Relaxed structures from a DFT study of NH3 adsorbed on Co/Si-terminated CoSi(100)

They can include metastable forms and reference structures, such as a clean host or a free molecule. Learned potentials proposed many of the starting structures, and made any amorphous part.

A slab (Co48H3NSi48), relaxed in rev-vdW-DF2 with the first 48 atoms held:
100
Lattice="12.4992 0 0 -3.1248 9.3744 0 0 0 22.5" pbc="T T F"
Co 0 2.219 6
Co 6.25 2.219 6
Co 3.125 5.344 6
Co 9.374 5.344 6
Co 0 8.469 6
Co 6.25 8.469 6
Si 0.983 0 6.055
Si 7.232 0 6.055
Si 4.107 3.125 6.055
Si 10.357 3.125 6.055
Si 0.983 6.25 6.055
Si 7.232 6.25 6.055
Si 4.687 0.58 6.874
Si 10.937 0.58 6.874
Co 2.468 1.562 6.929
Co 8.718 1.562 6.929
Si 1.562 3.704 6.874
Si 7.812 3.704 6.874
Co -0.657 4.687 6.929
Co 5.593 4.687 6.929
Si -1.562 6.829 6.874
Si 4.687 6.829 6.874
Co 2.468 7.812 6.929
Co 8.718 7.812 6.929
Co 4.687 2.468 8.21
Co 10.937 2.468 8.21
Co 1.562 5.593 8.21
Co 7.812 5.593 8.21
Co -1.562 8.718 8.21
Co 4.687 8.718 8.21
Si 0.58 1.562 8.264
Si 6.829 1.562 8.264
Si 3.704 4.687 8.264
Si 9.954 4.687 8.264
Si 0.58 7.812 8.264
Si 6.829 7.812 8.264
Co 5.344 0 9.139
Co 11.594 0 9.139
Si 3.125 0.983 9.084
Si 9.374 0.983 9.084
Co 2.219 3.125 9.139
Co 8.469 3.125 9.139
Si 0 4.107 9.084
Si 6.25 4.107 9.084
Co -0.906 6.25 9.139
Co 5.344 6.25 9.139
Si 3.125 7.232 9.084
Si 9.374 7.232 9.084
Co 0.01 2.212 10.425
Co 6.261 2.216 10.426
Co 3.137 5.339 10.427
Co 9.387 5.355 10.429
Co 0.018 8.463 10.422
Co 6.263 8.465 10.425
Si 4.108 3.123 10.493
Si 10.357 3.125 10.485
Si 0.986 6.246 10.494
Si 7.234 6.254 10.498
Si -2.138 9.371 10.483
Si 4.108 9.369 10.492
Si 4.695 0.568 11.305
Si 10.949 0.566 11.325
Co 2.49 1.533 11.304
Co 8.729 1.539 11.301
Si 1.568 3.691 11.303
Si 7.815 3.697 11.305
Co -0.642 4.658 11.308
Co 5.609 4.661 11.315
Si -1.544 6.818 11.3
Si 4.695 6.818 11.305
Co 2.49 7.784 11.314
Co 8.727 7.812 11.349
Co 4.729 2.486 12.612
Co 10.972 2.486 12.6
Co 1.606 5.607 12.611
Co 7.855 5.609 12.616
Co -1.503 8.733 12.595
Co 4.742 8.74 12.615
Si 0.596 1.526 12.783
Si 6.854 1.55 12.838
Si 3.726 4.659 12.844
Si 9.988 4.665 12.845
Si 0.617 7.792 12.845
Si 6.86 7.787 12.846
Si 9.443 0.959 13.443
Co 2.193 3.058 13.412
Co 8.46 3.076 13.414
Co -0.902 6.194 13.404
Co 5.334 6.196 13.411
Co 2.217 9.321 13.409
Si 3.219 0.94 13.475
Si 0.089 4.061 13.475
Si 6.343 4.068 13.482
Si 3.223 7.194 13.478
Si 9.49 7.168 13.462
Co 8.482 9.28 13.531
N 11.873 0.263 15.513
H 11.645 1.24 15.723
H 0.355 0.109 15.77
H 8.171 9.043 16.114

A slab (Co48H3NSi48), relaxed in rev-vdW-DF2 with the first 48 atoms held:
100
Lattice="12.4992 0 0 -3.1248 9.3744 0 0 0 22.5" pbc="T T F"
Co 0 2.219 6
Co 6.25 2.219 6
Co 3.125 5.344 6
Co 9.374 5.344 6
Co 0 8.469 6
Co 6.25 8.469 6
Si 0.983 0 6.055
Si 7.232 0 6.055
Si 4.107 3.125 6.055
Si 10.357 3.125 6.055
Si 0.983 6.25 6.055
Si 7.232 6.25 6.055
Si 4.687 0.58 6.874
Si 10.937 0.58 6.874
Co 2.468 1.562 6.929
Co 8.718 1.562 6.929
Si 1.562 3.704 6.874
Si 7.812 3.704 6.874
Co -0.657 4.687 6.929
Co 5.593 4.687 6.929
Si -1.562 6.829 6.874
Si 4.687 6.829 6.874
Co 2.468 7.812 6.929
Co 8.718 7.812 6.929
Co 4.687 2.468 8.21
Co 10.937 2.468 8.21
Co 1.562 5.593 8.21
Co 7.812 5.593 8.21
Co -1.562 8.718 8.21
Co 4.687 8.718 8.21
Si 0.58 1.562 8.264
Si 6.829 1.562 8.264
Si 3.704 4.687 8.264
Si 9.954 4.687 8.264
Si 0.58 7.812 8.264
Si 6.829 7.812 8.264
Co 5.344 0 9.139
Co 11.594 0 9.139
Si 3.125 0.983 9.084
Si 9.374 0.983 9.084
Co 2.219 3.125 9.139
Co 8.469 3.125 9.139
Si 0 4.107 9.084
Si 6.25 4.107 9.084
Co -0.906 6.25 9.139
Co 5.344 6.25 9.139
Si 3.125 7.232 9.084
Si 9.374 7.232 9.084
Co 0.01 2.212 10.425
Co 6.261 2.216 10.426
Co 3.137 5.339 10.427
Co 9.387 5.355 10.429
Co 0.018 8.463 10.422
Co 6.263 8.465 10.425
Si 4.108 3.123 10.493
Si 10.357 3.125 10.485
Si 0.986 6.246 10.494
Si 7.234 6.254 10.498
Si -2.138 9.371 10.483
Si 4.108 9.369 10.492
Si 4.695 0.568 11.305
Si 10.949 0.566 11.325
Co 2.49 1.533 11.304
Co 8.729 1.539 11.301
Si 1.568 3.691 11.303
Si 7.815 3.697 11.305
Co -0.642 4.658 11.308
Co 5.609 4.661 11.315
Si -1.544 6.818 11.3
Si 4.695 6.818 11.305
Co 2.49 7.784 11.314
Co 8.727 7.812 11.349
Co 4.729 2.486 12.612
Co 10.972 2.486 12.6
Co 1.606 5.607 12.611
Co 7.855 5.609 12.616
Co -1.503 8.733 12.595
Co 4.742 8.74 12.615
Si 0.596 1.526 12.783
Si 6.854 1.55 12.838
Si 3.726 4.659 12.844
Si 9.988 4.665 12.844
Si 0.616 7.792 12.844
Si 6.86 7.786 12.846
Si 9.443 0.959 13.443
Co 2.193 3.058 13.412
Co 8.46 3.076 13.414
Co -0.902 6.195 13.405
Co 5.334 6.196 13.411
Co 2.217 9.321 13.409
Si 3.218 0.94 13.475
Si 0.089 4.061 13.475
Si 6.343 4.068 13.482
Si 3.223 7.194 13.478
Si 9.489 7.168 13.462
Co 8.483 9.28 13.53
N 11.872 0.266 15.512
H 11.67 1.251 15.713
H 0.347 0.087 15.777
H 8.149 9.067 16.113
